Relaxed structures: Pm-3m CsBr(110) on R-3c Al2O3(0001)

4 cells of CsBr(110) on 5 of Al2O3(0001), with [001] along [10-10]; the film is strained by −1.7% and −3.7% in the plane and +1.6% along its normal. The learned potential PET-MAD placed the film on the substrate, for up to three pairs of terminations. DFT then relaxed up to 6 Å on each side of the interface, with the rest of the substrate held and the rest of the film rigid, and the same atoms of each slab alone.

The interface (80 Al, 24 Br, 24 Cs and 120 O atoms), relaxed in r2SCAN+rVV10:
248
Lattice="0 8.2256 0 -11.8726 -4.1128 0 0 0 48" pbc="T T F"
Al -7.123 -1.37 7.165
Al -9.498 2.742 7.165
Al -4.748 2.742 7.165
Al 0.001 2.742 7.165
Al -2.374 6.855 7.165
O -11.069 -2.845 7.358
O -8.802 -1.332 7.357
O -4.053 -1.332 7.357
O -10.998 0.062 7.358
O -6.249 0.062 7.358
O -1.5 0.062 7.358
O -8.694 1.268 7.358
O -3.945 1.268 7.358
O -11.176 2.781 7.357
O -6.427 2.781 7.357
O -1.678 2.781 7.357
O -8.623 4.175 7.358
O -3.874 4.175 7.358
O -6.32 5.381 7.358
O -1.571 5.381 7.358
Al -9.498 -2.743 8.241
Al -7.123 1.37 8.241
Al -2.374 1.37 8.241
Al -4.749 5.483 8.241
Al 0 5.483 8.241
Al -9.498 0 8.504
Al -4.749 0 8.504
Al 0 0 8.504
Al -7.123 4.112 8.504
Al -2.374 4.112 8.504
O -8.02 -2.742 9.506
O -10.239 -1.463 9.504
O -5.489 -1.463 9.504
O -7.861 0.089 9.505
O -3.112 0.089 9.505
O -10.395 1.371 9.506
O -5.646 1.371 9.506
O -0.896 1.371 9.506
O -7.864 2.649 9.504
O -3.115 2.649 9.504
O -10.235 4.202 9.505
O -5.486 4.202 9.505
O -0.737 4.202 9.505
O -3.271 5.484 9.506
O -0.74 6.762 9.504
Al -7.123 -1.372 10.38
Al -9.498 2.741 10.38
Al -4.749 2.741 10.38
Al 0 2.741 10.38
Al -2.374 6.854 10.38
Al -9.498 -2.742 10.836
Al -7.124 1.371 10.836
Al -2.375 1.371 10.836
Al -4.749 5.484 10.836
Al 0 5.484 10.836
O -11.145 -2.631 11.682
O -8.578 -1.371 11.682
O -11.145 -0.111 11.682
O -6.396 -0.111 11.682
O -1.647 -0.111 11.682
O -8.771 1.482 11.682
O -4.022 1.482 11.682
O -10.953 2.742 11.682
O -6.203 2.742 11.682
O -1.454 2.742 11.682
O -8.771 4.001 11.682
O -4.022 4.001 11.682
O -6.396 5.595 11.682
O -1.647 5.595 11.682
O -3.829 6.855 11.682
Al -9.498 0 12.52
Al -4.749 0 12.52
Al 0 0 12.52
Al -7.124 4.113 12.52
Al -2.374 4.113 12.52
Al -7.124 -1.371 13.003
Al -9.498 2.742 13.003
Al -4.749 2.742 13.003
Al 0 2.742 13.003
Al -2.374 6.855 13.003
O -10.225 -1.259 13.841
O -5.476 -1.259 13.841
O -8.044 0 13.841
O -3.295 0 13.841
O -10.225 1.26 13.841
O -5.476 1.26 13.841
O -0.727 1.259 13.841
O -7.851 2.853 13.841
O -3.102 2.853 13.841
O -10.418 4.113 13.841
O -5.669 4.113 13.841
O -0.92 4.113 13.841
O -7.851 5.372 13.841
O -3.102 5.372 13.841
O -0.727 6.966 13.841
Al -9.498 -2.742 14.679
Al -7.124 1.371 14.679
Al -2.374 1.371 14.679
Al -4.749 5.484 14.679
Al 0 5.484 14.679
Al -9.498 0 15.161
Al -4.749 0 15.161
Al 0 0 15.161
Al -7.124 4.113 15.161
Al -2.374 4.113 15.161
O -10.953 -2.742 15.999
O -8.771 -1.482 15.999
O -11.145 0.111 15.999
O -6.396 0.111 15.999
O -1.647 0.111 15.999
O -8.578 1.371 15.999
O -3.829 1.371 15.999
O -11.145 2.631 15.999
O -6.396 2.63 15.999
O -1.647 2.631 15.999
O -8.771 4.224 15.999
O -4.022 4.224 15.999
O -6.203 5.484 15.999
O -1.454 5.484 15.999
O -4.022 6.743 15.999
Al -7.124 -1.371 16.837
Al -9.498 2.742 16.837
Al -4.749 2.742 16.837
Al 0 2.742 16.837
Al -2.374 6.855 16.837
Al -9.498 -2.742 17.32
Al -7.124 1.371 17.32
Al -2.374 1.371 17.32
Al -4.749 5.484 17.32
Al 0 5.484 17.32
O -7.851 -2.631 18.158
O -10.418 -1.371 18.158
O -5.669 -1.371 18.158
O -7.851 -0.111 18.158
O -3.102 -0.111 18.158
O -10.225 1.482 18.158
O -5.476 1.482 18.158
O -0.727 1.482 18.158
O -8.044 2.742 18.158
O -3.295 2.742 18.158
O -10.225 4.001 18.158
O -5.476 4.001 18.158
O -0.727 4.001 18.158
O -3.102 5.595 18.158
O -0.92 6.855 18.158
Al -9.51 0.021 19.007
Al -11.841 4.115 19.019
Al -7.145 4.092 19.025
Al -2.392 4.088 19.021
Al -4.735 0.027 19.051
Al -7.115 -1.371 19.358
Al -2.363 6.852 19.368
Al -9.507 2.737 19.498
Al 0.001 2.745 19.496
Al -4.761 2.751 19.511
O -11.153 -2.862 20.308
O -10.949 0.015 20.302
O -8.748 1.271 20.318
O -4.038 1.265 20.342
O -11.157 2.839 20.319
O -1.659 2.851 20.332
O -8.59 4.112 20.322
O -3.848 4.121 20.335
O -8.657 -1.302 20.369
O -3.9 -1.294 20.413
O -6.245 -0.052 20.383
O -1.541 -0.047 20.413
O -6.421 2.85 20.351
O -6.4 5.47 20.399
O -1.649 5.463 20.403
Al -9.515 -2.78 21.352
Al -11.837 1.371 21.388
Al -7.16 1.414 21.402
Al -2.386 1.415 21.402
Al -4.74 5.438 21.446
Al -11.86 -4.099 21.643
Al -9.502 0.026 21.603
Al -2.366 4.079 21.647
Al -4.751 0.047 21.715
Al -7.165 4.065 21.662
Al -7.124 -1.391 21.925
Al -2.388 6.86 21.945
O -10.188 -1.416 22.365
O -5.478 -1.41 22.449
O -7.907 0.074 22.438
O -3.147 0.102 22.495
O -10.359 1.314 22.477
O -5.638 1.371 22.517
O -0.838 1.368 22.497
O -3.106 2.707 22.526
O -10.297 4.206 22.473
O -5.577 4.172 22.507
O -0.771 4.163 22.491
O -7.993 5.435 22.456
O -3.211 5.426 22.489
O -0.731 6.819 22.481
O -7.915 2.704 22.586
Al -11.771 -1.366 22.975
Al -9.604 2.747 23.032
Al -4.753 2.76 23.044
Cs -7.439 0.611 25.24
Cs -1.905 0.57 25.214
Cs -1.835 5.073 25.212
Br -11.088 -1.335 25.336
Cs -7.483 5.006 25.288
Br -10.232 2.774 25.389
Br -4.679 2.809 25.455
Br -4.681 -1.321 25.86
Cs -10.637 -3.367 28.506
Br -7.733 -1.313 28.502
Cs -10.632 0.733 28.509
Br -7.644 2.8 28.459
Br -1.743 2.8 28.457
Br -1.646 6.912 28.513
Cs -4.686 0.743 28.62
Cs -4.681 4.854 28.622
Br -10.625 -1.315 31.584
Br -4.689 -1.315 31.584
Cs -7.657 0.741 31.584
Cs -1.721 0.741 31.584
Br -10.625 2.798 31.584
Br -4.689 2.798 31.584
Cs -7.657 4.854 31.584
Cs -1.721 4.854 31.584
Cs -10.625 -3.372 34.65
Br -7.657 -1.315 34.65
Cs -10.625 0.741 34.65
Cs -4.689 0.741 34.65
Br -7.657 2.798 34.65
Br -1.721 2.798 34.65
Cs -4.689 4.854 34.65
Br -1.721 6.91 34.65
Br -10.622 -1.314 37.741
Br -4.686 -1.314 37.741
Cs -7.65 0.746 37.728
Cs -1.713 0.746 37.728
Br -10.622 2.799 37.741
Br -4.686 2.799 37.741
Cs -7.65 4.859 37.728
Cs -1.713 4.859 37.728
Cs -10.629 -3.369 40.787
Br -7.664 -1.313 40.807
Cs -10.629 0.744 40.787
Cs -4.693 0.744 40.787
Br -7.664 2.8 40.807
Br -1.728 2.8 40.807
Cs -4.693 4.857 40.787
Br -1.728 6.913 40.807

The strained slab of Pm-3m CsBr(110) alone (24 Br and 24 Cs atoms), relaxed in r2SCAN+rVV10:
48
Lattice="0 8.2256 0 -11.8726 -4.1128 0 0 0 28.8" pbc="T T F"
Br -10.638 -1.314 6.707
Br -4.7 -1.314 6.708
Cs -7.666 0.742 6.722
Cs -1.73 0.741 6.733
Br -10.638 2.798 6.706
Br -4.698 2.796 6.71
Cs -7.661 4.851 6.723
Cs -1.729 4.855 6.718
Cs -10.631 -3.374 9.782
Br -7.664 -1.318 9.775
Cs -10.623 0.74 9.796
Cs -4.691 0.739 9.79
Br -7.66 2.795 9.773
Br -1.726 2.799 9.779
Cs -4.694 4.848 9.792
Br -1.724 6.909 9.78
Br -10.623 -1.317 12.87
Br -4.687 -1.317 12.87
Cs -7.655 0.739 12.87
Cs -1.719 0.739 12.87
Br -10.623 2.796 12.87
Br -4.687 2.795 12.87
Cs -7.655 4.852 12.87
Cs -1.719 4.852 12.87
Cs -10.623 -3.374 15.937
Br -7.655 -1.317 15.937
Cs -10.623 0.739 15.937
Cs -4.687 0.739 15.937
Br -7.655 2.795 15.937
Br -1.719 2.795 15.937
Cs -4.687 4.852 15.937
Br -1.719 6.908 15.937
Br -10.62 -1.316 19.028
Br -4.684 -1.316 19.028
Cs -7.648 0.744 19.015
Cs -1.711 0.744 19.015
Br -10.62 2.797 19.028
Br -4.684 2.797 19.028
Cs -7.648 4.856 19.015
Cs -1.711 4.856 19.015
Cs -10.627 -3.371 22.074
Br -7.662 -1.315 22.094
Cs -10.627 0.742 22.074
Cs -4.691 0.742 22.074
Br -7.662 2.798 22.094
Br -1.726 2.798 22.094
Cs -4.691 4.855 22.074
Br -1.726 6.911 22.094
